Relaxed surfaces of In3GeCdN5 (P21)

Miller indices refer to the conventional cell with roughly a = 6.0 Å, b = 5.6 Å, c = 9.2 Å, beta = 108.8°. A slab's termination, or an adsorbate's site, needn't be the most stable one. Unless it was free, the lattice is the bulk crystal's, which may come from another functional.

A (101) slab (6 Cd, 6 Ge, 18 In and 30 N atoms), relaxed in r2SCAN:
60
Lattice="5.6122 0 0 0 12.4775 0 0 0 26.4217" pbc="T T F"
N 0.568 0.657 7.291
Cd 2.688 0.325 7.386
N 3.469 10.817 7.883
In 5.484 11.286 7.944
N 0.653 3.625 8.047
In 2.71 3.705 8.154
Ge 0.041 1.945 8.5
N 3.768 1.945 8.574
N 0.62 7.176 8.633
In 2.663 7.219 8.846
N 3.493 5.331 9.193
In 0.014 5.261 9.252
N 0.955 10.406 9.553
Ge 2.818 10.482 9.567
In 0.016 8.565 10.089
N 3.457 8.766 10.112
N 0.657 1.556 10.267
In 2.813 1.34 10.453
N 3.368 11.776 10.823
Cd 0.021 11.969 10.953
Cd 2.824 4.743 11.335
N 0.549 4.926 11.408
In 0.025 2.875 11.849
N 3.47 2.657 12.051
N 0.637 7.925 12.135
In 2.818 8.099 12.115
Ge 0.004 6.209 12.649
N 3.747 6.263 12.716
In 2.8 11.468 12.885
N 0.676 11.41 12.963
In 5.606 9.503 13.536
N 3.482 9.562 13.458
N 0.941 2.231 13.706
Ge 2.81 2.285 13.772
In 0.012 0.395 14.307
N 3.443 0.569 14.287
N 0.664 5.837 14.371
In 2.831 5.619 14.573
N 3.355 3.568 15.013
Cd 0.017 3.751 15.086
Cd 2.827 9.002 15.468
N 0.562 9.196 15.599
In 0.007 7.153 15.968
N 3.463 6.937 16.155
N 0.651 12.205 16.309
In 2.822 12.407 16.332
Ge 0.012 10.49 16.855
N 3.761 10.565 16.868
N 0.687 3.162 17.229
In 2.82 3.233 17.17
In 5.469 1.275 17.575
N 3.426 1.317 17.789
N 0.962 6.549 17.848
Ge 2.847 6.549 17.922
In 5.516 4.789 18.267
N 3.459 4.869 18.374
In 2.678 9.685 18.478
N 0.663 10.154 18.538
Cd 5.494 8.169 19.036
N 3.374 7.837 19.131

A (100) slab (4 Cd, 4 Ge, 12 In and 20 N atoms), relaxed in r2SCAN with the first 16 atoms held:
40
Lattice="5.6122 0 0 0 9.2256 0 0 0 24.8345" pbc="T T F"
Ge 5.598 2.006 10.606
N 3.736 2.036 10.683
N 0.629 3.768 10.915
In 2.815 3.953 10.928
N 3.348 7.846 11.425
Cd 0.005 7.951 11.613
In 2.802 0.63 12.008
N 0.65 0.906 11.957
N 3.457 4.615 12.827
In 5.589 4.534 12.885
In 2.783 6.598 13.113
N 0.65 6.517 13.172
N 3.456 1 14.041
In 5.608 1.277 13.99
Cd 2.811 3.18 14.385
N 0.542 3.285 14.573
N 3.429 2.657 6.998
In 5.438 2.788 7.375
N 0.643 4.688 7.461
In 2.691 4.488 7.602
N 3.439 8.348 8.401
Cd 2.803 1.245 8.595
In 5.463 8.633 8.625
N 0.557 1.398 8.902
In 0.011 5.29 9.391
N 3.441 5.46 9.442
N 0.949 7.186 9.677
Ge 2.817 7.248 9.716
In 0.029 7.166 15.109
N 3.459 7.361 15.115
N 0.938 9.092 15.35
Ge 2.807 9.126 15.436
Ge 0.059 3.944 16.313
N 3.785 3.981 16.41
In 2.733 5.788 16.379
N 0.674 5.682 16.5
N 3.374 0.459 17.096
Cd 5.505 0.808 17.129
In 2.687 2.411 17.377
N 0.678 2.789 17.605

A (001) slab (4 Cd, 4 Ge, 12 In and 20 N atoms), relaxed in r2SCAN with the first 16 atoms held:
40
Lattice="5.6122 0 0 0 5.9502 0 0 0 30.2927" pbc="T T F"
N 3.435 4.048 12.292
In 2.783 1.936 12.387
N 0.65 1.965 12.483
In 0.009 3.976 12.463
N 3.457 1.029 14.173
In 2.815 4.969 14.193
In 5.589 1.058 14.269
N 0.629 4.897 14.363
Ge 5.598 4.04 15.934
N 3.736 4.122 15.929
Cd 2.811 2.046 16.032
N 0.542 2.258 15.993
N 0.65 4.968 17.408
In 5.608 1.062 17.709
In 2.802 4.927 17.687
N 3.456 1.022 17.987
N 3.75 1.111 7.228
N 0.548 5.141 7.239
Cd 2.696 5.169 7.354
Ge 5.451 0.792 7.568
N 0.675 1.954 8.703
In 2.811 1.964 8.924
In 5.592 3.963 8.923
N 3.448 3.996 9.219
N 3.336 0.74 10.665
Cd 5.603 0.904 10.687
N 0.922 4.792 10.708
Ge 2.784 4.905 10.716
Ge 2.782 1.958 19.448
N 3.339 3.745 19.423
Cd 0.004 3.941 19.36
N 0.924 1.866 19.452
N 3.431 1.102 21.031
In 5.611 1.026 21.225
N 0.649 4.976 21.236
In 2.779 4.962 21.174
In 2.635 2.181 22.779
In 5.474 3.87 22.843
N 3.425 4.09 23.021
N 0.606 1.928 23.068

A (10-2) slab (6 Cd, 6 Ge, 18 In and 30 N atoms), relaxed in r2SCAN with the first 22 atoms held:
60
Lattice="5.6122 0 0 0 12.5054 0 0 0 26.7699" pbc="T T F"
N 3.435 3.024 11.263
Cd 2.811 10.092 11.348
N 0.542 9.968 11.524
In 5.589 12.03 11.919
N 3.457 12.118 11.967
In 2.802 6.875 12.178
N 0.65 7.04 12.405
Ge 5.598 8.734 12.812
N 0.93 3.564 12.925
N 3.736 8.678 12.873
Ge 2.792 3.509 12.986
N 3.456 5.202 13.392
In 5.608 5.368 13.619
N 0.65 0.125 13.83
In 2.783 0.212 13.879
N 3.348 2.275 14.273
Cd 0.005 2.151 14.449
N 0.629 9.219 14.534
In 2.815 9.286 14.706
In 0.009 11.206 15.249
N 3.435 11.273 15.422
Cd 2.811 5.836 15.506
N 0.57 1.666 7.343
Cd 2.677 2.036 7.356
N 3.462 4.015 7.645
In 5.449 3.563 7.858
In 2.711 11.194 8.278
N 0.661 11.29 8.295
Ge 0.03 0.483 8.616
N 3.754 0.451 8.678
N 0.924 7.819 8.787
Ge 2.622 7.854 9.173
N 3.509 9.443 9.172
In 0.021 9.609 9.398
N 0.667 4.355 9.648
In 2.788 4.464 9.585
N 3.384 6.513 10.121
Cd 0.016 6.376 10.206
N 0.621 0.965 10.403
In 2.808 1.06 10.567
In 0.013 2.953 11.1
N 0.527 5.707 15.683
In 5.578 7.776 16.09
N 3.438 7.867 16.156
In 2.811 2.591 16.359
N 0.675 2.802 16.551
Ge 5.605 4.478 17.005
N 3.742 4.376 17.061
N 0.954 11.819 17.125
Ge 2.84 11.739 17.209
N 3.473 0.943 17.514
In 5.527 1.101 17.517
N 0.672 8.35 18.066
In 2.8 8.523 18.151
Cd 5.486 10.341 18.427
N 3.352 10.54 18.468
N 0.642 4.943 18.677
In 2.695 5.256 18.672
In 5.431 6.815 19.215
N 3.407 6.984 19.574

A (10-3) slab (8 Cd, 8 Ge, 24 In and 40 N atoms), relaxed in r2SCAN:
80
Lattice="5.6122 0 0 0 17.2695 0 0 0 24.7697" pbc="T T F"
N 0.586 8.662 7.147
N 0.632 5.178 7.232
N 0.935 12.224 7.323
N 0.567 1.477 7.448
Cd 2.698 1.681 7.517
In 2.646 5.246 7.586
In 2.566 8.762 7.59
In 2.714 15.571 7.681
N 0.668 15.701 7.688
Ge 2.614 12.153 7.763
In 0.03 3.39 8.196
In 0.019 6.946 8.219
Cd 5.609 10.438 8.25
N 3.512 13.676 8.161
N 3.521 3.516 8.346
N 3.384 10.61 8.334
In 0.021 13.802 8.347
Ge 0.046 0.024 8.381
N 3.47 7.027 8.546
N 3.772 17.203 8.452
N 0.644 0.04 10.234
N 0.953 7.128 10.246
N 0.678 3.526 10.283
In 2.824 0.103 10.425
In 2.802 3.61 10.385
Ge 2.8 7.032 10.364
In 2.81 10.427 10.485
N 0.55 13.624 10.481
Cd 2.8 13.794 10.486
N 0.662 10.572 10.6
N 3.488 8.539 11.207
In 0.042 1.83 11.321
Cd 0.039 5.362 11.315
N 3.375 5.506 11.263
In 0.003 15.541 11.332
In 0.031 8.66 11.399
Ge 0.013 12.105 11.42
N 3.484 15.643 11.422
N 3.466 1.858 11.549
N 3.76 12.046 11.489
N 0.66 12.153 13.221
N 0.954 1.964 13.28
N 0.678 15.637 13.348
Ge 2.82 1.906 13.35
In 2.837 5.351 13.37
In 2.849 12.181 13.448
In 2.809 15.739 13.437
N 0.569 8.505 13.506
Cd 2.845 8.649 13.455
N 0.681 5.472 13.563
N 3.468 3.439 14.17
Cd 5.606 0.217 14.283
N 3.356 0.387 14.289
In 0.004 3.584 14.285
In 0.018 13.907 14.345
Ge 5.606 6.978 14.405
In 5.608 10.401 14.385
N 3.759 6.883 14.523
N 3.484 10.485 14.487
N 3.45 13.97 14.536
N 0.664 6.984 16.224
N 0.966 14.077 16.318
In 2.827 0.209 16.423
N 0.578 3.401 16.435
N 0.715 10.494 16.424
Ge 2.852 13.987 16.389
Cd 2.803 3.572 16.52
N 0.706 0.335 16.609
In 2.825 7.065 16.551
In 2.836 10.621 16.573
Ge 5.42 1.858 17.007
N 3.474 15.579 17.081
In 5.52 15.71 17.089
In 5.373 5.249 17.18
In 5.452 8.765 17.184
Cd 5.504 12.33 17.253
N 3.374 12.533 17.322
N 3.741 1.787 17.447
N 3.438 8.833 17.538
N 3.393 5.349 17.622

A (20-1) slab (8 Cd, 8 Ge, 24 In and 40 N atoms), relaxed in r2SCAN:
80
Lattice="5.6122 0 0 0 17.4787 0 0 0 24.8149" pbc="T T F"
N 3.354 7.089 7.123
N 3.439 3.472 7.274
Cd 5.471 7.068 7.44
N 3.455 17.178 7.527
In 5.439 3.46 7.64
N 3.746 10.546 7.644
N 3.437 14.115 7.602
In 5.482 14.003 7.74
In 5.461 17.407 7.839
Ge 5.467 10.533 7.958
In 2.831 5.308 8.087
Cd 2.805 1.676 8.284
N 0.711 5.234 8.307
In 2.844 8.701 8.299
N 0.965 15.67 8.308
N 0.66 12.118 8.408
In 2.826 12.274 8.443
Ge 2.847 15.695 8.379
N 0.695 9.03 8.451
N 0.587 1.713 8.69
N 3.344 15.74 10.224
In 0.036 5.257 10.339
N 3.47 5.416 10.41
N 3.475 8.491 10.432
Ge 0 1.77 10.491
N 3.76 1.757 10.513
In 0.004 8.703 10.55
N 3.459 12.254 10.482
Cd 0 15.793 10.505
In 5.574 12.186 10.651
N 0.969 6.945 11.247
In 2.827 0.023 11.335
N 0.658 3.356 11.277
In 2.849 3.521 11.271
Ge 2.836 6.964 11.28
N 0.669 0.288 11.404
In 2.802 14.034 11.424
Cd 2.83 10.392 11.477
N 0.665 13.962 11.492
N 0.567 10.429 11.72
N 3.373 7.037 13.095
N 3.471 3.504 13.322
Cd 0.024 7.073 13.338
In 5.608 3.432 13.39
N 3.476 17.178 13.411
Ge 0.03 10.501 13.535
In 0.043 13.944 13.544
N 3.464 14.109 13.538
In 0.021 17.443 13.48
N 3.775 10.521 13.568
In 2.768 5.279 14.164
Cd 2.806 1.672 14.31
N 0.653 5.211 14.333
In 2.811 8.763 14.265
N 0.954 15.709 14.302
Ge 2.806 15.695 14.324
N 0.668 8.975 14.383
N 0.664 12.049 14.404
In 2.842 12.208 14.476
N 0.538 1.725 14.591
N 3.393 15.753 16.125
Ge 0.041 1.77 16.436
In 0.02 5.191 16.372
N 3.466 5.347 16.407
N 3.501 8.436 16.364
N 3.771 1.796 16.507
In 0.038 8.764 16.515
N 3.518 12.232 16.508
Cd 5.611 15.789 16.531
In 0.025 12.158 16.727
Ge 2.661 6.933 16.857
In 2.654 0.059 16.976
In 2.676 3.463 17.075
N 0.631 3.35 17.213
N 0.94 6.919 17.171
In 2.633 14.006 17.175
N 0.649 0.287 17.288
Cd 2.665 10.397 17.375
N 0.633 13.993 17.541
N 0.548 10.376 17.692

A (102) slab (8 Cd, 8 Ge, 24 In and 40 N atoms), relaxed in r2SCAN:
80
Lattice="5.6122 0 0 0 17.2359 0 0 0 24.9458" pbc="T T F"
N 0.614 13.982 7.151
N 0.592 6.867 7.316
In 2.622 6.944 7.549
N 0.925 10.258 7.471
N 0.592 0.255 7.646
N 0.653 3.297 7.637
In 2.579 13.785 7.637
In 2.705 3.392 7.706
Cd 2.717 0.021 7.784
Ge 2.612 10.339 7.859
Cd 0 12.143 8.168
N 3.488 5.225 8.326
In 0.01 8.595 8.349
N 3.402 11.902 8.304
In 0.003 5.161 8.394
N 3.462 8.774 8.366
In 0.037 15.597 8.375
Ge 0.059 1.765 8.488
N 3.786 1.82 8.573
N 3.515 15.384 8.732
N 0.672 1.835 10.296
N 0.665 12.015 10.401
N 0.967 15.376 10.409
In 2.817 1.657 10.53
Cd 2.819 5.143 10.54
N 0.631 8.439 10.526
In 2.806 8.585 10.547
In 2.788 12.077 10.468
Ge 2.815 15.447 10.49
N 0.554 5.359 10.554
Ge 0.01 6.9 11.441
N 3.486 10.349 11.437
In 0.047 13.754 11.421
N 3.475 13.919 11.399
N 3.388 16.996 11.358
Cd 0.04 17.181 11.356
In 0.027 3.487 11.485
N 3.754 6.947 11.502
In 0.007 10.336 11.484
N 3.48 3.316 11.751
N 0.674 6.941 13.195
N 0.948 3.311 13.444
Ge 2.816 3.357 13.505
In 2.833 6.77 13.461
N 0.669 13.574 13.547
In 2.854 13.739 13.525
N 0.68 17.144 13.509
In 2.813 17.157 13.462
Cd 2.847 10.312 13.59
N 0.582 10.497 13.588
In 0 1.672 14.399
N 3.437 1.818 14.42
N 3.36 4.899 14.391
Cd 0.013 5.114 14.406
In 0.011 8.601 14.415
Ge 0.008 12.046 14.456
N 3.773 12.117 14.537
In 5.594 15.416 14.478
N 3.472 15.479 14.545
N 3.478 8.422 14.65
N 0.709 12.11 16.214
N 0.98 8.437 16.372
Ge 2.865 8.492 16.458
N 0.656 1.483 16.579
In 2.816 1.662 16.596
N 0.682 5.033 16.62
In 2.809 5.096 16.552
In 2.843 11.896 16.571
N 0.596 15.591 16.642
Cd 2.806 15.35 16.778
Ge 5.418 17.154 17.087
In 5.511 6.865 17.24
Cd 5.523 10.236 17.161
N 3.459 6.96 17.308
N 3.398 10.003 17.3
In 5.385 13.708 17.309
In 5.428 3.313 17.397
N 3.731 -0.001 17.475
N 3.398 3.39 17.63
N 3.421 13.511 17.795
